Relaxed structures: Mo3Sn on amorphous SiO2

The learned potential PET-MAD made the oxide and the electrode by melting and quenching. DFT then relaxed the atoms toward forces of 0.1 eV/Å.

A periodic stack of oxide and electrode (Mo50O68Si34Sn16), relaxed in r2SCAN:
168
Lattice="10.5 0 0 0 10.5 0 0 0 25.1349" pbc="T T T"
Si 6.558 4.963 0.296
O 8.939 2.703 0.449
Si 3.82 6.073 0.453
O 2.966 4.719 0.793
Si 4.015 0.351 0.935
O 5.331 5.78 0.899
Si 0.326 7.25 0.945
O 5.357 9.907 0.872
O 0.631 5.664 1.035
O 9.207 7.409 0.989
O 7.941 10.089 0.956
O 0.88 2.972 1.239
O 3.349 7.351 1.295
O 2.756 9.928 1.328
O 7.767 5.112 1.368
Si 1.551 4.441 1.535
Si 9.896 2.458 1.731
Si 8.383 6.455 2.007
O 4.148 1.516 2.058
O 1.067 8.097 2.136
Si 2.639 8.532 2.119
O 9.769 0.897 2.262
Si 8.279 0.19 2.417
O 7.33 1.466 2.672
O 7.183 7.276 2.704
O 9.407 3.438 2.92
O 9.53 6.161 3.099
O 1.67 4.444 3.153
O 5.636 3.323 3.424
Si 4.451 2.143 3.535
O 3.395 8.818 3.552
O 7.942 9.602 3.603
O 3.448 6.335 3.93
Si 6.744 2.212 3.982
Si 7.304 8.147 4.061
O 3.059 2.51 4.266
O 5.485 1.234 4.48
Si 9.423 3.429 4.538
Si 1.85 3.558 4.508
Si 4.137 7.73 4.526
O 5.74 8.068 4.648
Si 9.671 6.384 4.683
O 8.02 2.636 4.922
O 0.423 2.84 4.892
O 0.738 6.783 5.002
O 8.461 7.457 5.03
Si 2.297 6.261 5.149
O 9.361 4.888 5.25
O 2.241 4.702 5.611
O 3.231 7.433 5.957
Sn 7.12 5.268 7.638
Sn 1.761 1.379 7.9
Sn 5.613 0.609 8.103
Sn 10.143 8.743 8.198
Mo 3.205 6.787 8.52
Sn 0.535 5.28 8.559
Sn 6.015 7.841 8.598
Sn 4.878 3.631 8.678
Mo 9.562 1.273 8.959
Mo 3.275 9.487 8.977
Mo 8.86 6.695 9.731
Mo 7.904 9.699 9.725
Mo 2.73 4.782 10.143
Mo 1.519 7.567 10.125
Mo 0.781 10.405 10.104
Mo 3.318 1.707 10.235
Sn 8.706 3.844 10.248
Mo 0.848 2.745 10.418
Mo 6.52 1.945 10.516
Mo 6.483 5.416 10.477
Mo 5.038 9.877 10.58
Mo 4.278 7.074 10.779
Mo 8.959 1.158 11.318
Mo 9.667 8.597 11.293
Mo 6.94 7.883 11.446
Mo 0.327 5.582 11.517
Mo 4.624 3.937 11.562
Mo 2.646 9.284 11.857
Mo 4.562 1.258 12.443
Mo 7.012 10.286 12.398
Mo 2.236 3.377 12.596
Mo 10.035 3.312 12.748
Sn 0.749 0.563 12.805
Mo 2.786 6.119 12.796
Mo 7.095 3.072 12.857
Mo 5.726 5.952 12.926
Mo 8.596 6.001 12.907
Mo 4.679 8.818 13.233
Mo 0.656 7.729 13.315
Mo 8.89 9.084 13.694
Mo 8.747 1.301 14.249
Mo 4.817 3.456 14.2
Mo 3.036 0.62 14.39
Mo 0.819 5.375 14.435
Mo 6.7 7.906 14.438
Mo 5.885 0.584 14.583
Mo 2.666 8.482 14.857
Mo 0.968 2.28 15.005
Mo 4.323 6.34 15.009
Mo 9.22 3.858 15.091
Mo 6.837 4.996 15.072
Mo 2.739 4.18 15.442
Mo 8.78 6.688 15.457
Mo 0.048 10.324 15.612
Mo 7.208 2.363 16.012
Mo 4.82 9.209 16.099
Sn 7.799 9.744 16.429
Sn 0.64 7.562 16.491
Sn 4.407 1.886 16.693
Mo 5.221 4.73 16.918
Mo 9.516 1.622 17.012
Mo 6.364 6.957 17.09
Sn 2.353 10.357 17.172
Sn 0.705 3.89 17.343
Sn 8.117 4.694 17.64
Sn 3.489 7.132 17.614
O 7.446 10.063 19.372
O 9.372 1.383 19.543
O 1.775 1.686 19.823
O 6.575 7.208 19.755
O 6.953 2.237 20.14
O 4.378 2.423 20.082
Si 7.899 0.928 20.203
Si 6.963 8.733 20.228
Si 0.239 1.76 20.397
O 1.321 5.555 20.351
O 5.764 4.658 20.512
Si 3.028 1.994 20.85
Si 5.7 3.044 20.791
Si 6.428 6.06 21.014
O 0.038 3.253 21.055
O 5.956 9.439 21.338
Si 1.257 4.277 21.423
O 8.133 8.493 21.384
O 0.26 0.574 21.48
O 7.868 5.615 21.64
Si 1.574 6.591 21.619
O 3.077 7.138 21.576
O 2.544 3.325 21.653
O 7.949 0.525 21.803
O 3.363 0.776 21.863
O 0.633 7.856 21.963
O 5.54 6.86 22.119
Si 7.318 9.588 22.313
O 5.518 2.769 22.399
O 1.293 5.343 22.682
Si 4.146 7.426 22.752
Si 0.233 0.389 23.066
O 7.898 2.779 23.173
Si 8.432 5.67 23.171
O 3.959 8.999 23.201
Si 3.232 10.464 23.261
O 9.118 7.079 23.417
Si 10.327 8.101 23.355
O 9.752 9.635 23.422
O 1.654 10.348 23.574
O 10.362 1.845 23.663
Si 6.411 2.533 23.729
O 9.513 4.528 23.655
O 6.989 9.198 23.836
Si 9.249 2.966 24.017
O 3.804 6.484 24.024
O 7.105 5.636 24.078
O 6.43 1.062 24.341
O 3.783 0.841 24.531
O 0.791 7.826 24.636
O 6.059 3.489 24.989
Si 6.676 10.174 25.102

A periodic stack of oxide and electrode (Mo50O68Si34Sn16), relaxed in r2SCAN:
168
Lattice="10.5 0 0 0 10.5 0 0 0 26.95" pbc="T T T"
O 6.724 7.603 0.11
O 5.152 5.456 0.384
Si 3.353 8.575 0.481
Si 5.002 3.902 0.799
O 9.178 4.053 0.841
O 6.511 3.326 0.929
Si 0.08 4.883 0.975
Si 5.723 6.8 1.082
O 7.152 10.012 1.192
O 1.396 3.976 1.254
O 4.464 7.778 1.348
O 2.649 9.635 1.461
Si 7.966 3.324 1.655
O 8.399 1.788 1.84
O 2.305 1.694 2.015
O 4.01 3.784 2.087
O 10.382 5.875 2.231
Si 7.964 0.316 2.333
Si 2.46 3.279 2.253
O 6.563 6.377 2.403
Si 2.493 0.216 2.633
O 9.286 9.958 2.646
O 7.705 4.063 3.082
O 1.237 10.271 3.526
O 3.769 0.299 3.633
O 7.046 0.482 3.648
Si 7.241 5.524 3.608
Si 10.163 6.407 3.737
O 0.052 7.954 3.75
O 2.106 3.67 3.78
Si 10.342 9.53 3.785
O 8.597 6.23 4.159
O 4.736 7.651 4.34
O 0.72 5.685 4.734
O 6.074 5.375 4.751
O 10.441 2.021 4.854
Si 1.947 4.688 5.019
Si 6.728 0.464 5.231
Si 3.849 0.583 5.23
O 3.391 5.419 5.248
Si 4.774 6.236 5.187
O 9.773 9.962 5.238
O 5.321 1.252 5.499
O 6.454 9.393 5.649
O 2.569 1.428 5.708
Si 5.057 8.572 5.677
Si 9.601 0.957 5.83
O 7.995 1.138 6.021
Si 1.151 2.149 6.008
O 3.873 9.626 5.972
O 1.513 3.725 6.287
O 5.06 7.152 6.594
O 0.176 1.292 7.057
Sn 1.481 7.597 7.774
Sn 9.474 5.946 8.497
Mo 4.068 7.157 8.627
Mo 1.354 4.41 9.01
Sn 5.84 3.562 9.134
Sn 3.249 2.123 9.199
Sn 6.399 8.901 9.69
Mo 3.448 9.338 9.842
Sn 9.89 2.428 9.925
Mo 3.599 5.109 9.982
Sn 0.713 9.799 10.225
Mo 7.056 5.855 10.339
Mo 1.563 6.868 10.508
Mo 8.515 0.031 10.62
Mo 8.901 7.617 10.738
Mo 5.577 1.076 10.785
Mo 10.161 5.226 11.19
Mo 4.402 7.38 11.19
Mo 7.568 3.307 11.262
Mo 1.636 3.358 11.342
Mo 2.975 0.756 11.694
Mo 4.431 3.176 11.82
Mo 5.615 5.425 12.309
Mo 4.928 9.653 12.361
Mo 2.567 5.597 12.517
Mo 6.944 7.83 12.558
Mo 2.189 8.538 12.56
Mo 9.569 9.435 12.577
Mo 9.717 2.906 12.823
Sn 7.375 0.597 13.007
Mo 0.775 0.754 13.059
Mo 8.377 5.576 13.107
Mo 0.015 7.125 13.182
Mo 6.737 3.383 13.649
Mo 2.438 2.681 13.702
Mo 4.862 1.467 13.884
Mo 4.23 7.486 14.006
Mo 0.627 4.662 14.102
Mo 4.178 4.584 14.362
Mo 3.003 10.33 14.447
Mo 8.168 8.509 14.707
Mo 9.364 0.558 15.043
Mo 6.694 5.985 15.013
Mo 5.708 9.172 15.107
Mo 0.67 9.122 15.175
Mo 8.806 3.693 15.303
Mo 1.913 6.527 15.301
Mo 0.869 2.099 15.633
Mo 6.955 1.431 15.716
Mo 9.443 6.615 15.793
Mo 5.84 3.651 16.286
Mo 2.824 3.937 16.251
Mo 4.605 6.302 16.513
Sn 4.057 1.262 16.737
Sn 3.183 8.695 16.7
Mo 8.685 9.515 16.904
Mo 0.205 4.57 17
Mo 8.748 2.176 17.312
Mo 0.482 7.791 17.425
Sn 6.739 7.729 17.521
Sn 0.518 0.19 17.666
Sn 7.946 4.947 17.715
Mo 1.381 2.823 18.059
Sn 2.328 5.871 18.32
Sn 6.52 0.51 18.354
Sn 4.454 4.035 18.744
O 10.369 7.867 19.743
O 0.825 2.496 20.421
O 0.196 5.244 20.707
O 1.548 10.221 20.798
Si 0.432 9.001 20.871
Si 10.191 6.741 21.006
Si 0.124 3.737 21.302
Si 1.422 1.26 21.397
O 9.562 9.692 21.39
O 9.095 3.319 21.494
O 8.695 6.665 21.626
O 0.68 7.724 21.917
O 2.738 1.994 22.026
O 6.518 3.225 22.147
O 3.549 7.342 22.333
Si 8.006 2.607 22.441
O 6.356 7.768 22.393
O 8.138 1.017 22.459
O 0.314 1.12 22.583
Si 9.493 0.178 22.663
O 0.952 3.778 22.704
O 3.37 4.7 22.702
Si 7.654 6.899 22.852
Si 2.499 3.342 22.959
Si 4.91 7.857 23.122
O 7.032 5.536 23.422
Si 3.331 6.138 23.468
Si 6.64 4.008 23.608
O 4.739 9.346 23.701
O 8.028 3.197 23.988
O 8.429 7.598 24.079
O 9.551 9.952 24.079
O 4.69 6.662 24.266
O 2.849 2.895 24.468
O 5.386 3.71 24.546
O 2.109 6.119 24.53
O 4.743 1.133 24.911
Si 9.418 8.574 24.896
Si 4.304 2.654 25.131
O 0.358 7.916 25.112
Si 4.983 10.063 25.124
O 6.501 9.816 25.608
Si 1.303 6.797 25.774
O 3.992 9.434 26.224
O 8.826 8.931 26.356
O 0.392 5.708 26.563
O 4.197 3.005 26.686
O 2.304 7.505 26.828
Si 7.293 9.097 26.818

A periodic stack of oxide and electrode (Mo50O68Si34Sn16), relaxed in r2SCAN:
168
Lattice="10.5 0 0 0 10.5 0 0 0 27.911" pbc="T T T"
O 4.84 1.516 0.07
O 7.893 8.479 0.722
Si 9.274 7.636 0.844
O 2.771 0.313 1.081
Si 6.407 8.984 1.06
O 10.253 8.699 1.521
Si 5.419 1.39 1.569
O 6.236 0.001 1.71
O 9.46 6.267 1.73
O 6.033 2.827 2.12
O 5.939 7.828 2.065
O 0.629 0.425 2.298
O 1.594 6.091 2.345
O 3.768 4.447 2.429
Si 2.229 0.751 2.58
O 4.109 1.666 2.636
Si 10.183 9.736 2.731
Si 0.055 5.702 2.804
Si 4.666 3.221 2.989
O 0.01 4.091 2.988
Si 2.963 5.701 3.133
O 8.708 10.313 3.196
O 1.809 2.2 3.291
O 4.003 6.91 3.374
Si 5.526 7.43 3.542
O 2.772 10.127 3.658
Si 0.449 2.843 3.938
O 0.266 8.975 4.031
O 9.569 2.03 4.231
O 6.472 6.321 4.298
O 10.172 6.312 4.253
O 5.726 8.768 4.446
Si 8.614 0.75 4.544
O 4.893 3.487 4.545
O 2.473 5.31 4.605
O 7.065 1.145 4.957
Si 3.054 10.097 5.256
O 4.188 0.789 5.399
O 1.01 3.27 5.415
Si 0.149 9.385 5.585
O 9.369 10.398 5.733
Si 5.729 1.016 5.947
Si 1.891 4.538 5.879
Si 6.825 6.175 5.9
Si 10.038 6.447 5.852
O 3.784 8.827 6.024
O 1.567 10.125 5.972
Si 5.423 8.773 6.053
Si 4.867 3.755 6.152
O 8.443 6.073 6.169
O 10.336 7.976 6.343
O 5.959 4.917 6.461
O 0.734 5.523 6.545
O 3.312 4.087 6.633
O 6.167 7.474 6.663
O 5.528 2.398 6.791
O 6.01 10.122 6.753
Sn 9.293 10.216 9.083
Sn 1.736 6.884 9.377
Sn 8.76 5.141 9.461
Sn 1.582 0.349 9.665
Sn 2.857 3.553 10.146
Sn 6.772 1.293 10.408
Mo 9.699 7.648 10.39
Mo 5.592 4.344 10.486
Sn 4.929 8.783 10.517
Mo 6.684 6.617 10.625
Mo 3.993 0.917 10.953
Mo 0.499 4.779 11.232
Mo 3.71 6.108 11.154
Mo 9.564 1.636 11.269
Mo 7.829 9.252 11.461
Mo 7.918 3.725 11.67
Mo 10.466 9.854 11.881
Mo 0.999 7.268 12.069
Mo 1.636 1.991 12.235
Mo 8.618 6.218 12.313
Sn 2.654 9.69 12.628
Sn 5.237 2.491 12.756
Mo 5.585 5.202 12.836
Mo 2.378 4.391 12.998
Mo 5.782 10.221 13.028
Mo 6.077 7.705 13.117
Mo 8.127 1.07 13.28
Mo 9.908 3.559 13.338
Mo 8.944 8.588 13.634
Sn 3.302 6.922 13.782
Mo 0.241 0.794 14.027
Mo 0.284 6.009 14.123
Mo 7.345 3.701 14.281
Mo 3.195 1.365 14.442
Mo 7.821 6.211 14.784
Mo 4.363 4.104 14.912
Mo 1.159 8.613 14.993
Mo 4.25 9.323 15.01
Mo 1.289 3.249 15.143
Mo 6.088 1.302 15.44
Mo 5.231 6.509 15.699
Mo 6.93 8.885 15.699
Mo 9.241 10.141 15.841
Mo 9.131 2.278 15.908
Mo 2.12 5.569 15.993
Mo 9.539 4.782 16.154
Mo 1.832 0.394 16.339
Mo 9.647 7.509 16.26
Mo 6.535 3.696 16.72
Mo 2.841 8.017 16.799
Mo 3.548 2.866 16.883
Mo 4.393 0.108 17.114
Mo 7.379 6.417 17.408
Mo 7.346 0.786 17.521
Mo 0.999 3.473 17.715
Mo 4.281 5.258 17.745
Sn 5.328 8.148 18.141
Mo 0.407 8.754 18.062
Mo 8.536 3.376 18.217
Mo 8.211 8.894 18.308
Sn 10.133 0.977 18.359
Mo 5.384 2.184 18.442
Sn 9.766 5.948 18.809
Sn 2.042 6.34 18.894
Sn 2.597 1.317 19.102
Sn 6.338 4.591 19.483
O 7.739 9.353 20.172
Si 0.245 8.909 20.655
O 0.074 10.495 21.193
O 6.965 7.175 21.357
O 1.699 8.512 21.392
Si 7.966 8.487 21.512
O 9.554 8.129 21.572
O 2.592 6.086 21.921
O 4.366 7.938 21.857
O 5.123 5.393 22.047
Si 5.625 6.94 22.225
Si 2.77 7.687 22.22
O 0.799 2.231 22.316
O 3.094 3.595 22.48
Si 0.324 0.7 22.598
Si 3.647 5.093 22.666
O 7.464 9.152 22.939
Si 1.714 3.188 23.239
O 1.361 10.431 23.643
O 9.592 0.562 23.707
O 0.914 4.538 23.684
O 6.021 7.164 23.78
O 2.574 7.842 23.831
O 3.761 5.536 24.233
Si 6.826 8.479 24.284
O 2.122 2.437 24.605
Si 0.167 10.394 24.787
O 9.857 6.153 25.012
Si 3.04 6.796 24.986
O 5.739 9.395 25.081
Si 0.612 5.128 25.176
O 7.972 8.005 25.318
O 10.392 8.896 25.311
Si 9.486 7.593 25.69
O 1.798 6.089 25.753
O 0.395 0.984 25.983
Si 1.302 2.35 25.997
O 3.942 7.636 26.031
O 0.489 3.778 26.13
Si 4.678 9.066 26.277
O 3.581 10.261 26.481
O 2.409 2.131 27.15
O 9.685 7.288 27.255
Si 3.362 0.91 27.615
O 5.508 8.951 27.652
